Relaxed structures from a DFT study of the reaction WCl5 → WCl4* + Cl* (dissociative adsorption) on bare Rh(111)

They can include metastable forms and reference structures, such as a clean host or a free molecule. Learned potentials proposed many of the starting structures, and made any amorphous part.

A slab (Cl5Rh64W, net moment 2.5 μB), relaxed in r2SCAN+rVV10 with the first 32 atoms held:
70
Lattice="10.7142 0 0 -5.3571 9.2788 0 0 0 27.5" pbc="T T F"
Rh 0 1.546 6
Rh 2.679 1.546 6
Rh 5.357 1.546 6
Rh 8.036 1.546 6
Rh -1.339 3.866 6
Rh 1.339 3.866 6
Rh 4.018 3.866 6
Rh 6.696 3.866 6
Rh -2.679 6.186 6
Rh 0 6.186 6
Rh 2.679 6.186 6
Rh 5.357 6.186 6
Rh -4.018 8.506 6
Rh -1.339 8.506 6
Rh 1.339 8.506 6
Rh 4.018 8.506 6
Rh 1.339 0.773 8.187
Rh 4.018 0.773 8.187
Rh 6.696 0.773 8.187
Rh 9.375 0.773 8.187
Rh 0 3.093 8.187
Rh 2.679 3.093 8.187
Rh 5.357 3.093 8.187
Rh 8.036 3.093 8.187
Rh -1.339 5.413 8.187
Rh 1.339 5.413 8.187
Rh 4.018 5.413 8.187
Rh 6.696 5.413 8.187
Rh -2.679 7.732 8.187
Rh 0 7.732 8.187
Rh 2.679 7.732 8.187
Rh 5.357 7.732 8.187
Rh 0.006 0.004 10.348
Rh 2.687 0.004 10.322
Rh 8.029 0.001 10.333
Rh 1.347 2.325 10.321
Rh 6.689 2.32 10.336
Rh 9.374 2.314 10.338
Rh -2.676 4.641 10.331
Rh 5.353 4.633 10.336
Rh 1.34 6.96 10.341
Rh 4.016 6.953 10.333
Rh 6.691 6.962 10.337
Rh 5.344 0.01 10.372
Rh 4.034 2.329 10.379
Rh 0.017 4.634 10.351
Rh 2.68 4.624 10.372
Rh -1.335 6.976 10.352
Rh -0.004 1.536 12.501
Rh 2.661 1.536 12.486
Rh 8.059 1.55 12.485
Rh -1.353 3.873 12.484
Rh 6.729 3.885 12.475
Rh -2.679 6.17 12.484
Rh -0.003 6.184 12.489
Rh 2.671 6.208 12.49
Rh 5.372 6.204 12.485
Rh -4.029 8.507 12.501
Rh 1.354 8.488 12.491
Rh 4.016 8.504 12.49
Rh 5.388 1.533 12.639
Rh 1.305 3.862 12.555
Rh 4.022 3.9 12.639
Rh -1.36 8.478 12.556
W 3.691 2.129 14.673
Cl 1.361 3.037 14.793
Cl -2.036 8.935 14.797
Cl 6.02 1.539 14.924
Cl 4.339 4.441 14.925
Cl 3.421 1.97 16.979

A slab (Cl5Rh64W, net moment 3 μB), relaxed in r2SCAN+rVV10 with the first 32 atoms held:
70
Lattice="10.7142 0 0 -5.3571 9.2788 0 0 0 27.5" pbc="T T F"
Rh 0 1.546 6
Rh 2.679 1.546 6
Rh 5.357 1.546 6
Rh 8.036 1.546 6
Rh -1.339 3.866 6
Rh 1.339 3.866 6
Rh 4.018 3.866 6
Rh 6.696 3.866 6
Rh -2.679 6.186 6
Rh 0 6.186 6
Rh 2.679 6.186 6
Rh 5.357 6.186 6
Rh -4.018 8.506 6
Rh -1.339 8.506 6
Rh 1.339 8.506 6
Rh 4.018 8.506 6
Rh 1.339 0.773 8.187
Rh 4.018 0.773 8.187
Rh 6.696 0.773 8.187
Rh 9.375 0.773 8.187
Rh 0 3.093 8.187
Rh 2.679 3.093 8.187
Rh 5.357 3.093 8.187
Rh 8.036 3.093 8.187
Rh -1.339 5.413 8.187
Rh 1.339 5.413 8.187
Rh 4.018 5.413 8.187
Rh 6.696 5.413 8.187
Rh -2.679 7.732 8.187
Rh 0 7.732 8.187
Rh 2.679 7.732 8.187
Rh 5.357 7.732 8.187
Rh 0 0 10.327
Rh 2.684 0.006 10.333
Rh 5.354 0.002 10.342
Rh 1.347 2.322 10.332
Rh 6.683 2.313 10.335
Rh 9.368 2.32 10.333
Rh -2.671 4.644 10.306
Rh 2.679 4.636 10.342
Rh 5.344 4.632 10.335
Rh 1.337 6.958 10.341
Rh 6.693 6.953 10.334
Rh 8.031 0.018 10.361
Rh 4.034 2.329 10.39
Rh -0.018 4.624 10.37
Rh 4.031 6.946 10.361
Rh -1.362 6.951 10.37
Rh 6.694 3.865 12.418
Rh 0.026 1.536 12.481
Rh 2.657 1.534 12.49
Rh 8.075 1.502 12.529
Rh -1.335 3.855 12.539
Rh 1.334 3.868 12.489
Rh -2.686 6.195 12.538
Rh -0.005 6.183 12.503
Rh 2.659 6.195 12.487
Rh 5.339 6.243 12.529
Rh -4.014 8.534 12.481
Rh -1.341 8.5 12.489
Rh 1.337 8.484 12.488
Rh 4.012 8.502 12.485
Rh 5.358 1.525 12.677
Rh 3.999 3.878 12.677
Cl 8.323 2.715 14.624
Cl 6.516 5.848 14.624
W 5.868 3.386 14.666
Cl 5.295 1.093 15.004
Cl 3.595 4.038 15.004
Cl 6.272 3.62 16.95

A slab (Cl5Rh64W, net moment 2.2 μB), relaxed in r2SCAN+rVV10 with the first 32 atoms held:
70
Lattice="10.7142 0 0 -5.3571 9.2788 0 0 0 27.5" pbc="T T F"
Rh 0 1.546 6
Rh 2.679 1.546 6
Rh 5.357 1.546 6
Rh 8.036 1.546 6
Rh -1.339 3.866 6
Rh 1.339 3.866 6
Rh 4.018 3.866 6
Rh 6.696 3.866 6
Rh -2.679 6.186 6
Rh 0 6.186 6
Rh 2.679 6.186 6
Rh 5.357 6.186 6
Rh -4.018 8.506 6
Rh -1.339 8.506 6
Rh 1.339 8.506 6
Rh 4.018 8.506 6
Rh 1.339 0.773 8.187
Rh 4.018 0.773 8.187
Rh 6.696 0.773 8.187
Rh 9.375 0.773 8.187
Rh 0 3.093 8.187
Rh 2.679 3.093 8.187
Rh 5.357 3.093 8.187
Rh 8.036 3.093 8.187
Rh -1.339 5.413 8.187
Rh 1.339 5.413 8.187
Rh 4.018 5.413 8.187
Rh 6.696 5.413 8.187
Rh -2.679 7.732 8.187
Rh 0 7.732 8.187
Rh 2.679 7.732 8.187
Rh 5.357 7.732 8.187
Rh 1.336 2.325 10.333
Rh 4.02 2.322 10.335
Rh 6.698 2.318 10.328
Rh 9.372 2.319 10.33
Rh -2.676 4.641 10.33
Rh 2.669 4.649 10.322
Rh -4.018 6.958 10.337
Rh 4.007 6.963 10.335
Rh -2.676 9.273 10.332
Rh -0.003 9.274 10.328
Rh -0.012 4.642 10.375
Rh 5.368 4.638 10.361
Rh -1.328 6.956 10.355
Rh 1.323 6.962 10.362
Rh 2.667 9.275 10.401
Rh 5.341 9.268 10.354
Rh 0.038 1.541 12.485
Rh 8.044 1.542 12.505
Rh 2.675 1.553 12.491
Rh 5.314 1.561 12.478
Rh 1.361 3.834 12.487
Rh -1.315 3.868 12.507
Rh 4.011 3.86 12.496
Rh 6.655 3.894 12.524
Rh -2.694 6.219 12.485
Rh 5.366 6.18 12.489
Rh -4.003 8.512 12.489
Rh -1.37 8.528 12.489
Rh 2.721 6.145 12.551
Rh 4.057 8.517 12.568
Rh 1.332 8.564 12.596
Rh -0.022 6.176 12.666
Cl 8.017 3.08 14.373
W 1.855 6.821 14.573
Cl 3.804 8.255 14.938
Cl 0.64 8.886 14.902
Cl -0.217 5.741 15.027
Cl 2.846 5.405 16.07

A slab (Cl5Rh64W, net moment 2.3 μB), relaxed in r2SCAN+rVV10 with the first 32 atoms held:
70
Lattice="10.7142 0 0 -5.3571 9.2788 0 0 0 27.5" pbc="T T F"
Rh 0 1.546 6
Rh 2.679 1.546 6
Rh 5.357 1.546 6
Rh 8.036 1.546 6
Rh -1.339 3.866 6
Rh 1.339 3.866 6
Rh 4.018 3.866 6
Rh 6.696 3.866 6
Rh -2.679 6.186 6
Rh 0 6.186 6
Rh 2.679 6.186 6
Rh 5.357 6.186 6
Rh -4.018 8.506 6
Rh -1.339 8.506 6
Rh 1.339 8.506 6
Rh 4.018 8.506 6
Rh 1.339 0.773 8.187
Rh 4.018 0.773 8.187
Rh 6.696 0.773 8.187
Rh 9.375 0.773 8.187
Rh 0 3.093 8.187
Rh 2.679 3.093 8.187
Rh 5.357 3.093 8.187
Rh 8.036 3.093 8.187
Rh -1.339 5.413 8.187
Rh 1.339 5.413 8.187
Rh 4.018 5.413 8.187
Rh 6.696 5.413 8.187
Rh -2.679 7.732 8.187
Rh 0 7.732 8.187
Rh 2.679 7.732 8.187
Rh 5.357 7.732 8.187
Rh -1.335 2.314 10.331
Rh 1.343 2.31 10.328
Rh 0.005 4.637 10.335
Rh 2.683 4.633 10.331
Rh 5.354 4.638 10.333
Rh 8.03 4.644 10.336
Rh -1.347 6.96 10.323
Rh 4.022 6.96 10.329
Rh -5.347 9.277 10.343
Rh 2.68 9.277 10.334
Rh 4.018 2.326 10.363
Rh 6.676 2.312 10.355
Rh 1.353 6.952 10.358
Rh 6.685 6.964 10.387
Rh -2.689 9.266 10.359
Rh -0.025 9.275 10.368
Rh -0.026 1.573 12.487
Rh 8.048 1.552 12.488
Rh -1.337 3.859 12.491
Rh 1.305 3.86 12.493
Rh 4.014 3.851 12.51
Rh 6.735 3.859 12.486
Rh -2.662 6.148 12.493
Rh 0.006 6.161 12.478
Rh 2.644 6.203 12.524
Rh 5.383 6.183 12.511
Rh 1.364 8.504 12.484
Rh 4 8.537 12.483
Rh 2.664 1.601 12.552
Rh 5.395 1.553 12.568
Rh -1.293 8.471 12.591
Rh -4.043 8.494 12.661
Cl 4.012 5.406 14.376
W 2.792 0.514 14.569
Cl 5.04 1.405 14.939
Cl -1.461 7.663 14.882
Cl -4.596 8.615 15.004
Cl 2.112 2.107 16.06

A slab (Cl5Rh64W, net moment 2.3 μB), relaxed in r2SCAN+rVV10 with the first 32 atoms held:
70
Lattice="10.7142 0 0 -5.3571 9.2788 0 0 0 27.5" pbc="T T F"
Rh 0 1.546 6
Rh 2.679 1.546 6
Rh 5.357 1.546 6
Rh 8.036 1.546 6
Rh -1.339 3.866 6
Rh 1.339 3.866 6
Rh 4.018 3.866 6
Rh 6.696 3.866 6
Rh -2.679 6.186 6
Rh 0 6.186 6
Rh 2.679 6.186 6
Rh 5.357 6.186 6
Rh -4.018 8.506 6
Rh -1.339 8.506 6
Rh 1.339 8.506 6
Rh 4.018 8.506 6
Rh 1.339 0.773 8.187
Rh 4.018 0.773 8.187
Rh 6.696 0.773 8.187
Rh 9.375 0.773 8.187
Rh 0 3.093 8.187
Rh 2.679 3.093 8.187
Rh 5.357 3.093 8.187
Rh 8.036 3.093 8.187
Rh -1.339 5.413 8.187
Rh 1.339 5.413 8.187
Rh 4.018 5.413 8.187
Rh 6.696 5.413 8.187
Rh -2.679 7.732 8.187
Rh 0 7.732 8.187
Rh 2.679 7.732 8.187
Rh 5.357 7.732 8.187
Rh 1.341 2.312 10.335
Rh 4.018 2.325 10.35
Rh 6.695 2.315 10.332
Rh -2.676 4.643 10.334
Rh 0.004 4.637 10.335
Rh 2.676 4.633 10.331
Rh 5.352 4.637 10.331
Rh -1.344 6.97 10.345
Rh 4.019 6.961 10.328
Rh -0.01 9.277 10.338
Rh 2.681 9.277 10.335
Rh -1.317 2.309 10.355
Rh 1.35 6.952 10.358
Rh 6.687 6.952 10.359
Rh -5.333 9.276 10.379
Rh -2.668 9.265 10.362
Rh 2.689 1.599 12.543
Rh 5.386 1.565 12.489
Rh 8.026 1.551 12.487
Rh 4.024 3.837 12.52
Rh 6.723 3.845 12.486
Rh -1.349 3.877 12.488
Rh 1.312 3.872 12.487
Rh -2.672 6.149 12.49
Rh -0.008 6.172 12.484
Rh 2.637 6.204 12.521
Rh 5.367 6.172 12.491
Rh 1.348 8.517 12.486
Rh 3.985 8.527 12.486
Rh -0.03 1.565 12.573
Rh -4.063 8.472 12.611
Rh -1.315 8.492 12.651
Cl 3.99 5.404 14.373
W 2.637 0.511 14.569
Cl 0.411 1.487 14.931
Cl -3.9 7.733 14.925
Cl -0.72 8.533 14.987
Cl 3.366 2.047 16.09

A slab (Cl5Rh64W, net moment 2.5 μB), relaxed in r2SCAN+rVV10 with the first 32 atoms held:
70
Lattice="10.7142 0 0 -5.3571 9.2788 0 0 0 27.5" pbc="T T F"
Rh 0 1.546 6
Rh 2.679 1.546 6
Rh 5.357 1.546 6
Rh 8.036 1.546 6
Rh -1.339 3.866 6
Rh 1.339 3.866 6
Rh 4.018 3.866 6
Rh 6.696 3.866 6
Rh -2.679 6.186 6
Rh 0 6.186 6
Rh 2.679 6.186 6
Rh 5.357 6.186 6
Rh -4.018 8.506 6
Rh -1.339 8.506 6
Rh 1.339 8.506 6
Rh 4.018 8.506 6
Rh 1.339 0.773 8.187
Rh 4.018 0.773 8.187
Rh 6.696 0.773 8.187
Rh 9.375 0.773 8.187
Rh 0 3.093 8.187
Rh 2.679 3.093 8.187
Rh 5.357 3.093 8.187
Rh 8.036 3.093 8.187
Rh -1.339 5.413 8.187
Rh 1.339 5.413 8.187
Rh 4.018 5.413 8.187
Rh 6.696 5.413 8.187
Rh -2.679 7.732 8.187
Rh 0 7.732 8.187
Rh 2.679 7.732 8.187
Rh 5.357 7.732 8.187
Rh 5.347 0.004 10.336
Rh -1.336 2.317 10.332
Rh 1.334 2.312 10.328
Rh -2.679 4.645 10.329
Rh 2.681 4.636 10.324
Rh -4.012 6.967 10.343
Rh -1.35 6.966 10.327
Rh 1.335 6.967 10.328
Rh 4.023 6.962 10.324
Rh 0.011 0.001 10.351
Rh 8.034 0.018 10.364
Rh 4.003 2.298 10.373
Rh 6.679 2.307 10.356
Rh -0.013 4.635 10.36
Rh 5.373 4.629 10.363
Rh -2.697 9.277 10.364
Rh -0.002 1.549 12.484
Rh 8.049 1.51 12.521
Rh -1.302 3.895 12.516
Rh 1.344 3.901 12.478
Rh 4.012 3.901 12.486
Rh 6.672 3.893 12.52
Rh -2.666 6.183 12.483
Rh 0.017 6.186 12.496
Rh 2.676 6.192 12.485
Rh 5.337 6.181 12.485
Rh 1.351 8.483 12.49
Rh 4.004 8.492 12.484
Rh 2.669 1.605 12.599
Rh 5.36 1.551 12.559
Rh -1.292 8.464 12.553
Rh -4.048 8.487 12.66
Cl 8.073 3.117 14.368
W -2.222 9.081 14.564
Cl 5.054 1.27 14.932
Cl 1.886 1.852 14.886
Cl -4.296 7.961 15.003
Cl -1.232 7.678 16.07
